Relaxed crystal structures

Hg3SbO2F6 (R-3m), relaxed in r2SCAN+rVV10:
{"group": "R-3m", "cell": {"a": 7.417, "c": 11.958}, "sites": [["Hg", "9d", 0.5, 0, 0.5], ["Sb", "3b", 0, 0, 0.5], ["O", "6c", 0, 0, 0.17], ["F", "18h", 0.1198, 0.8802, 0.5948]]}

Hg2SnF3 (R-3m), relaxed in r2SCAN+rVV10:
{"group": "R-3m", "cell": {"a": 5.912, "c": 20.809}, "sites": [["Hg", "3b", 0, 0, 0.5], ["Hg", "9d", 0.5, 0, 0.5], ["Sn", "6c", 0, 0, 0.6761], ["F", "18h", 0.1522, 0.8478, 0.6122]]}

Hg2AsF3 (R-3m), relaxed in r2SCAN+rVV10:
{"group": "R-3m", "cell": {"a": 6.623, "c": 21.381}, "sites": [["Hg", "3b", 0, 0, 0.5], ["Hg", "9d", 0.5, 0, 0.5], ["As", "6c", 0, 0, 0.6786], ["F", "18h", 0.1267, 0.8733, 0.6344]]}

Hg3B2F7 (R-3m), relaxed in r2SCAN+rVV10:
{"group": "R-3m", "cell": {"a": 6.352, "c": 15.922}, "sites": [["F", "3b", 0, 0, 0.5], ["Hg", "9d", 0.5, 0, 0.5], ["B", "6c", 0, 0, 0.6039], ["F", "18h", 0.1194, 0.8806, 0.6237]]}

K8OF3 (R-3m), relaxed in r2SCAN+rVV10:
{"group": "R-3m", "cell": {"a": 7.789, "c": 21.763}, "sites": [["O", "3b", 0, 0, 0.5], ["F", "9d", 0.5, 0, 0.5], ["K", "6c", 0, 0, 0.231], ["K", "18h", 0.1598, 0.8402, 0.5661]]}

Na8OF3 (R-3m), relaxed in r2SCAN+rVV10:
{"group": "R-3m", "cell": {"a": 6.742, "c": 18.078}, "sites": [["O", "3b", 0, 0, 0.5], ["F", "9d", 0.5, 0, 0.5], ["Na", "6c", 0, 0, 0.2352], ["Na", "18h", 0.16, 0.84, 0.5684]]}

Na8OF3 (R-3m), relaxed in PBE:
{"group": "R-3m", "cell": {"a": 6.921, "c": 18.113}, "sites": [["O", "3b", 0, 0, 0.5], ["F", "9d", 0.5, 0, 0.5], ["Na", "6c", 0, 0, 0.2362], ["Na", "18h", 0.1588, 0.8412, 0.5691]]}

Li2F (R-3m), relaxed in r2SCAN+rVV10:
{"group": "R-3m", "cell": {"a": 2.838, "c": 15.114}, "sites": [["F", "3b", 0, 0, 0.5], ["Li", "6c", 0, 0, 0.2435]]}

Na3LiF2 (R-3m), relaxed in r2SCAN+rVV10:
{"group": "R-3m", "cell": {"a": 6.395, "c": 17.447}, "sites": [["F", "3b", 0, 0, 0.5], ["F", "9d", 0.5, 0, 0.5], ["Li", "6c", 0, 0, 0.2162], ["Na", "18h", 0.1621, 0.8379, 0.5831]]}

Na2F (R-3m), relaxed in r2SCAN+rVV10:
{"group": "R-3m", "cell": {"a": 3.342, "c": 17.694}, "sites": [["F", "3b", 0, 0, 0.5], ["Na", "6c", 0, 0, 0.2421]]}

Li8OF3 (R-3m), relaxed in r2SCAN+rVV10:
{"group": "R-3m", "cell": {"a": 5.747, "c": 15.357}, "sites": [["O", "3b", 0, 0, 0.5], ["F", "9d", 0.5, 0, 0.5], ["Li", "6c", 0, 0, 0.2348], ["Li", "18h", 0.1558, 0.8442, 0.5677]]}

Li8OF3 (R-3m), relaxed in PBE:
{"group": "R-3m", "cell": {"a": 5.852, "c": 15.371}, "sites": [["O", "3b", 0, 0, 0.5], ["F", "9d", 0.5, 0, 0.5], ["Li", "6c", 0, 0, 0.2349], ["Li", "18h", 0.1546, 0.8454, 0.5683]]}

Li3MgF2 (R-3m), relaxed in r2SCAN+rVV10:
{"group": "R-3m", "cell": {"a": 5.801, "c": 15.629}, "sites": [["F", "3b", 0, 0, 0.5], ["F", "9d", 0.5, 0, 0.5], ["Mg", "6c", 0, 0, 0.2887], ["Li", "18h", 0.1712, 0.8288, 0.5683]]}
